Relaxed structures: Fm-3m TaN(100) on R-3m LaCuO2(01-12)

7 cells of TaN(100) on 3 of LaCuO2(01-12), with [01-3] along [20-2-1]; the film is strained by +4.3% and −1.1% in the plane and −0.4% along its normal. The learned potential PET-MAD placed the film on the substrate, for up to three pairs of terminations. DFT then relaxed up to 6 Å on each side of the interface, with the rest of the substrate held and the rest of the film rigid, and the same atoms of each slab alone.

The interface (18 Cu, 18 La, 42 N, 36 O and 42 Ta atoms), relaxed in r2SCAN+rVV10:
156
Lattice="3.8319 6.0539 0 -7.6638 6.0539 0 0 0 43.2" pbc="T T F"
O -3.828 4.649 6.726
O 0.004 4.649 6.726
O -3.828 10.703 6.726
La -5.744 5.849 7.21
La -1.912 5.849 7.21
La 1.919 5.849 7.21
Cu 0.007 2.964 7.302
Cu -3.825 9.018 7.302
Cu 0.007 9.018 7.302
O 0.005 1.242 7.806
O -3.827 7.296 7.806
O 0.005 7.296 7.806
O -5.743 5.856 9.56
O -1.911 5.856 9.56
O 1.921 5.856 9.56
La 0 1.182 10.204
Cu -1.912 4.185 10.23
Cu 1.92 4.185 10.23
La -3.832 7.236 10.204
La 0 7.236 10.204
Cu -1.912 10.239 10.23
O -1.915 2.508 10.875
O -5.747 8.562 10.875
O -1.915 8.562 10.875
O 0 1.064 12.638
O -3.832 7.118 12.638
O 0 7.118 12.638
La -1.916 2.416 13.296
Cu -3.832 5.443 13.296
Cu 0 5.443 13.296
La -5.748 8.47 13.296
La -1.916 8.47 13.296
Cu -3.832 11.497 13.296
O -3.832 3.768 13.953
O 0 3.768 13.953
O -3.832 9.822 13.953
O -1.916 2.276 15.727
O -5.748 8.33 15.727
O -1.916 8.33 15.727
La -3.832 3.628 16.385
La 0 3.628 16.385
Cu -5.748 6.655 16.385
Cu -1.916 6.655 16.385
Cu 1.916 6.655 16.385
La -3.832 9.682 16.385
O -5.748 4.981 17.042
O -1.916 4.981 17.042
O 1.916 4.981 17.042
O -3.824 3.471 18.823
O 0.001 3.491 18.831
O -3.84 9.548 18.811
La -1.933 4.879 19.446
Cu -3.887 7.876 19.437
Cu 0.021 1.827 19.498
La -5.743 4.764 19.539
La 1.929 4.841 19.478
Cu 0.032 7.857 19.484
O -3.91 6.223 20.102
O 0.032 6.181 20.121
O 0.037 0.164 20.18
O -2.042 4.838 21.799
O 2.033 4.734 21.921
O -5.771 4.711 21.991
Cu -2.228 3.22 22.522
La -0.013 5.888 22.534
La -3.825 6.316 22.518
La 0.035 0.067 22.555
Cu 1.909 3.123 22.744
Cu -1.86 9.084 22.753
O -1.784 7.275 23.256
O -5.84 7.437 23.309
O 1.333 7.685 23.283
N 0.352 5.849 25.133
N -3.735 6.983 25.212
N -2.936 11.225 25.151
N -0.535 1.618 25.256
N -2.262 4.264 25.282
Ta 1.049 8.003 25.295
N -1.047 8.77 25.277
N 2.102 3.432 25.395
Ta -1.636 6.756 25.387
Ta -5.909 7.152 25.385
Ta -0.221 3.668 25.497
Ta -4.438 4.771 25.529
Ta -3.382 9.173 25.52
Ta 2.491 5.683 25.58
Ta 0.39 6.124 27.381
Ta -3.953 6.883 27.431
Ta -2.854 11.147 27.446
Ta -0.697 1.776 27.5
Ta 2.051 3.338 27.549
Ta -2.194 4.147 27.473
Ta -1.364 8.645 27.476
N -0.007 3.958 27.612
N -4.404 4.709 27.613
N -1.79 6.395 27.609
N -6.18 7.268 27.611
N 0.887 8.21 27.613
N 2.644 5.59 27.651
N -3.511 9.012 27.677
N -6.565 5.194 29.638
N 0.54 6.068 29.61
N -3.826 6.947 29.644
N -0.531 1.766 29.662
N 2.172 3.467 29.697
N -2.2 4.314 29.657
N -1.105 8.653 29.656
Ta -6.012 7.345 29.847
Ta 1.093 8.193 29.836
Ta 0.002 3.945 29.882
Ta -4.36 4.806 29.869
Ta 2.735 5.668 29.88
Ta -1.648 6.487 29.855
Ta -3.272 9.124 29.881
Ta -0.936 1.582 31.86
Ta 1.801 3.312 31.86
Ta -2.578 4.177 31.86
Ta 0.159 5.906 31.86
Ta -4.22 6.771 31.86
Ta -1.483 8.501 31.86
Ta -3.125 11.095 31.86
N -0.406 3.737 31.984
N -4.785 4.602 31.984
N 2.331 5.467 31.984
N -2.048 6.331 31.984
N -6.428 7.196 31.984
N 0.689 8.061 31.984
N -3.691 8.926 31.984
N -0.756 1.685 34.028
N 1.981 3.415 34.028
N -2.398 4.279 34.028
N 0.339 6.009 34.028
N -4.041 6.874 34.028
N -1.303 8.604 34.028
N -2.946 11.198 34.028
Ta -0.219 3.837 34.215
Ta -4.598 4.702 34.215
Ta 2.518 5.567 34.215
Ta -1.861 6.432 34.215
Ta -6.24 7.296 34.215
Ta 0.876 8.161 34.215
Ta -3.503 9.026 34.215
Ta -0.965 1.561 36.144
Ta 1.772 3.291 36.144
Ta -2.607 4.156 36.144
Ta 0.13 5.885 36.144
Ta -4.249 6.75 36.144
Ta -1.512 8.48 36.144
Ta -3.154 11.075 36.144
N -0.408 3.729 36.473
N -4.787 4.594 36.473
N 2.329 5.458 36.473
N -2.05 6.323 36.473
N -6.429 7.188 36.473
N 0.687 8.053 36.473
N -3.692 8.918 36.473

The strained slab of Fm-3m TaN(100) alone (42 N and 42 Ta atoms), relaxed in r2SCAN+rVV10:
84
Lattice="3.8319 6.0539 0 -7.6638 6.0539 0 0 0 25.6" pbc="T T F"
N 0.592 6.181 7.019
N -6.619 5.309 7.15
N 2.218 3.547 7.176
N -3.691 7.08 7.153
N -1.048 8.783 7.223
N -0.484 1.855 7.321
N -2.208 4.431 7.279
Ta -2.745 2.191 7.53
Ta 0.103 4.109 7.522
Ta -4.389 4.993 7.528
Ta 2.715 5.727 7.522
Ta -1.537 6.559 7.52
Ta -5.904 7.379 7.527
Ta -3.213 9.214 7.528
Ta 0.524 6.132 9.411
Ta -3.904 7.027 9.442
Ta -0.687 1.945 9.505
Ta 2.181 3.542 9.456
Ta -2.132 4.288 9.501
Ta -1.212 8.814 9.477
Ta -2.742 11.237 9.466
N -4.311 4.847 9.631
N 2.76 5.75 9.615
N -1.682 6.563 9.605
N -6.13 7.426 9.608
N 0.931 8.276 9.622
N 0.052 4.001 9.65
N -3.374 9.124 9.652
N 0.628 6.174 11.609
N -3.728 7.066 11.64
N -0.433 1.879 11.675
N -2.111 4.452 11.686
N -6.497 5.302 11.654
N -0.994 8.802 11.66
N -5.376 9.642 11.659
Ta -2.648 2.26 11.83
Ta -5.922 7.464 11.846
Ta 0.121 4.048 11.877
Ta -4.288 4.942 11.867
Ta 2.821 5.782 11.86
Ta -1.541 6.634 11.86
Ta -3.176 9.2 11.867
Ta -0.843 1.711 13.857
Ta 1.894 3.44 13.857
Ta -2.485 4.305 13.857
Ta 0.252 6.035 13.857
Ta -4.128 6.9 13.857
Ta -1.391 8.629 13.857
Ta -3.033 11.224 13.857
N -0.313 3.865 13.981
N -4.693 4.73 13.981
N 2.424 5.595 13.981
N -1.956 6.46 13.981
N -6.335 7.325 13.981
N 0.781 8.19 13.981
N -3.598 9.054 13.981
N -0.663 1.813 16.024
N 2.074 3.543 16.024
N -2.306 4.408 16.024
N 0.431 6.138 16.024
N -3.948 7.003 16.024
N -1.211 8.732 16.024
N -2.853 11.327 16.024
Ta -0.126 3.965 16.211
Ta -4.505 4.83 16.211
Ta 2.611 5.695 16.211
Ta -1.768 6.56 16.211
Ta -6.147 7.425 16.211
Ta 0.969 8.29 16.211
Ta -3.41 9.155 16.211
Ta -0.872 1.69 18.141
Ta 1.865 3.419 18.141
Ta -2.514 4.284 18.141
Ta 0.223 6.014 18.141
Ta -4.157 6.879 18.141
Ta -1.419 8.608 18.141
Ta -3.062 11.203 18.141
N -0.315 3.857 18.469
N -4.695 4.722 18.469
N 2.422 5.587 18.469
N -1.958 6.452 18.469
N -6.337 7.317 18.469
N 0.779 8.181 18.469
N -3.6 9.046 18.469
